Relaxed crystal structures

Li12ZnNb14O42 (P1), relaxed in r2SCAN:
{"group": "P1", "cell": {"a": 8.916, "b": 9.125, "c": 9.733, "alpha": 103.6, "beta": 98.77, "gamma": 99.36}, "sites": [["Li", "1a", 0, 0, 0], ["Li", "1a", 0.0686, 0.7817, 0.64], ["Li", "1a", 0.1369, 0.5707, 0.2834], ["Li", "1a", 0.2132, 0.3591, 0.9247], ["Li", "1a", 0.2854, 0.1425, 0.5699], ["Li", "1a", 0.3593, 0.9305, 0.212], ["Li", "1a", 0.4282, 0.7125, 0.8545], ["Li", "1a", 0.5721, 0.2828, 0.1365], ["Li", "1a", 0.6426, 0.0686, 0.7841], ["Li", "1a", 0.786, 0.6413, 0.0705], ["Li", "1a", 0.8595, 0.4301, 0.7121], ["Li", "1a", 0.9298, 0.2131, 0.3556], ["Zn", "1a", 0.718, 0.8573, 0.4295], ["Nb", "1a", 0.0473, 0.8779, 0.3607], ["Nb", "1a", 0.1128, 0.6656, 0.0037], ["Nb", "1a", 0.1836, 0.4516, 0.6449], ["Nb", "1a", 0.2563, 0.2434, 0.2901], ["Nb", "1a", 0.3263, 0.0228, 0.9325], ["Nb", "1a", 0.3989, 0.8026, 0.5757], ["Nb", "1a", 0.4642, 0.5882, 0.2152], ["Nb", "1a", 0.5405, 0.379, 0.8586], ["Nb", "1a", 0.6061, 0.1675, 0.5067], ["Nb", "1a", 0.6832, 0.95, 0.1447], ["Nb", "1a", 0.7557, 0.734, 0.7883], ["Nb", "1a", 0.8162, 0.5142, 0.4297], ["Nb", "1a", 0.8981, 0.308, 0.0756], ["Nb", "1a", 0.9734, 0.0943, 0.7212], ["O", "1a", 0.0087, 0.7207, 0.1885], ["O", "1a", 0.0213, 0.547, 0.5984], ["O", "1a", 0.0282, 0.3031, 0.7277], ["O", "1a", 0.0558, 0.191, 0.1731], ["O", "1a", 0.0647, 0.4458, 0.0493], ["O", "1a", 0.0808, 0.0087, 0.5808], ["O", "1a", 0.1527, 0.2939, 0.4721], ["O", "1a", 0.1635, 0.1236, 0.8876], ["O", "1a", 0.1713, 0.8759, 0.0134], ["O", "1a", 0.198, 0.762, 0.4578], ["O", "1a", 0.2063, 0.015, 0.3304], ["O", "1a", 0.223, 0.5791, 0.867], ["O", "1a", 0.2934, 0.8706, 0.7595], ["O", "1a", 0.3068, 0.6942, 0.1709], ["O", "1a", 0.3077, 0.4503, 0.2922], ["O", "1a", 0.3428, 0.3328, 0.7419], ["O", "1a", 0.3461, 0.5974, 0.6276], ["O", "1a", 0.367, 0.155, 0.1533], ["O", "1a", 0.4349, 0.4384, 0.0405], ["O", "1a", 0.442, 0.2525, 0.4541], ["O", "1a", 0.4583, 0.0158, 0.5873], ["O", "1a", 0.4842, 0.9059, 0.0288], ["O", "1a", 0.4942, 0.1613, 0.9073], ["O", "1a", 0.5136, 0.7325, 0.4353], ["O", "1a", 0.5829, 0.0069, 0.3335], ["O", "1a", 0.5923, 0.8342, 0.7428], ["O", "1a", 0.6006, 0.5891, 0.8711], ["O", "1a", 0.6269, 0.4747, 0.3048], ["O", "1a", 0.6356, 0.731, 0.1928], ["O", "1a", 0.6545, 0.2929, 0.7226], ["O", "1a", 0.7345, 0.582, 0.6198], ["O", "1a", 0.7344, 0.4053, 0.0283], ["O", "1a", 0.7425, 0.1599, 0.1571], ["O", "1a", 0.7716, 0.0432, 0.6], ["O", "1a", 0.7765, 0.3022, 0.4767], ["O", "1a", 0.7966, 0.8669, 0.011], ["O", "1a", 0.8654, 0.1516, 0.9023], ["O", "1a", 0.877, 0.9747, 0.3182], ["O", "1a", 0.8803, 0.7304, 0.4432], ["O", "1a", 0.9134, 0.62, 0.8883], ["O", "1a", 0.9234, 0.8752, 0.7653], ["O", "1a", 0.9362, 0.437, 0.2958]]}

Li3Nb3TeO12 (P1), relaxed in r2SCAN:
{"group": "P1", "cell": {"a": 5.118, "b": 5.444, "c": 7.496, "alpha": 85.58, "beta": 89.83, "gamma": 89.79}, "sites": [["Li", "1a", 0, 0, 0], ["Li", "1a", 0.0085, 0.0137, 0.5009], ["Li", "1a", 0.5079, 0.5112, 0.4922], ["Nb", "1a", 0.0035, 0.5728, 0.2778], ["Nb", "1a", 0.5048, 0.0754, 0.2782], ["Nb", "1a", 0.9981, 0.5832, 0.783], ["Te", "1a", 0.5066, 0.0939, 0.7857], ["O", "1a", 0.1084, 0.6155, 0.0398], ["O", "1a", 0.2016, 0.2924, 0.3597], ["O", "1a", 0.2028, 0.9152, 0.732], ["O", "1a", 0.3136, 0.7966, 0.3619], ["O", "1a", 0.3218, 0.4021, 0.7289], ["O", "1a", 0.3781, 0.0983, 0.0316], ["O", "1a", 0.6353, 0.1166, 0.5474], ["O", "1a", 0.6874, 0.4131, 0.254], ["O", "1a", 0.7128, 0.8132, 0.8568], ["O", "1a", 0.808, 0.2847, 0.8579], ["O", "1a", 0.8283, 0.9254, 0.24], ["O", "1a", 0.8827, 0.621, 0.5468]]}

Li3Nb3TeO12 (R3), relaxed in r2SCAN:
{"group": "R3", "cell": {"a": 5.138, "c": 27.266}, "sites": [["Li", "3a", 0, 0, 0], ["Li", "3a", 0, 0, 0.2496], ["Li", "3a", 0, 0, 0.5019], ["Te", "3a", 0, 0, 0.1094], ["Nb", "3a", 0, 0, 0.362], ["Nb", "3a", 0, 0, 0.6117], ["Nb", "3a", 0, 0, 0.8593], ["O", "9b", 0.9662, 0.6734, 0.1462], ["O", "9b", 0.3507, 0.073, 0.397], ["O", "9b", 0.9516, 0.6554, 0.6459], ["O", "9b", 0.3404, 0.0504, 0.8953]]}

Li2ZnNb4O12 (P1), relaxed in r2SCAN:
{"group": "P1", "cell": {"a": 5.158, "b": 5.517, "c": 7.576, "alpha": 95.32, "beta": 90.13, "gamma": 90.25}, "sites": [["Li", "1a", 0, 0, 0], ["Li", "1a", 0.4937, 0.4715, 0.5128], ["Zn", "1a", 0.4945, 0.487, 0.9949], ["Nb", "1a", 0.0049, 0.548, 0.7188], ["Nb", "1a", 0.4899, 0.0544, 0.223], ["Nb", "1a", 0.5039, 0.036, 0.7142], ["Nb", "1a", 0.9921, 0.5633, 0.2356], ["O", "1a", 0.1282, 0.5884, 0.9583], ["O", "1a", 0.1731, 0.8943, 0.2457], ["O", "1a", 0.2004, 0.2824, 0.6485], ["O", "1a", 0.3117, 0.76, 0.6412], ["O", "1a", 0.3091, 0.4009, 0.264], ["O", "1a", 0.3741, 0.1022, 0.9548], ["O", "1a", 0.5969, 0.0971, 0.4577], ["O", "1a", 0.6795, 0.3989, 0.7676], ["O", "1a", 0.6815, 0.7695, 0.1358], ["O", "1a", 0.7921, 0.2847, 0.1386], ["O", "1a", 0.8126, 0.8952, 0.7743], ["O", "1a", 0.861, 0.5816, 0.4617]]}

Li3CuNb4O12 (P1), relaxed in r2SCAN:
{"group": "P1", "cell": {"a": 5.161, "b": 5.526, "c": 7.56, "alpha": 84.64, "beta": 89.98, "gamma": 89.96}, "sites": [["Li", "1a", 0, 0, 0], ["Li", "1a", 0.0003, 0.0032, 0.5065], ["Li", "1a", 0.493, 0.5061, 0.5049], ["Cu", "1a", 0.4973, 0.5939, 0.0458], ["Nb", "1a", 0.5003, 0.0743, 0.7819], ["Nb", "1a", 0.4984, 0.0688, 0.2823], ["Nb", "1a", 0.9949, 0.5627, 0.7863], ["Nb", "1a", 0.994, 0.5697, 0.2929], ["O", "1a", 0.1232, 0.6138, 0.5504], ["O", "1a", 0.1786, 0.9206, 0.245], ["O", "1a", 0.1826, 0.2854, 0.8653], ["O", "1a", 0.2958, 0.7969, 0.8664], ["O", "1a", 0.3193, 0.4182, 0.2517], ["O", "1a", 0.3727, 0.1109, 0.5486], ["O", "1a", 0.6261, 0.102, 0.0499], ["O", "1a", 0.6785, 0.4133, 0.7363], ["O", "1a", 0.6931, 0.7921, 0.3717], ["O", "1a", 0.8053, 0.2906, 0.3693], ["O", "1a", 0.8129, 0.9137, 0.7428], ["O", "1a", 0.8806, 0.6146, 0.0506]]}
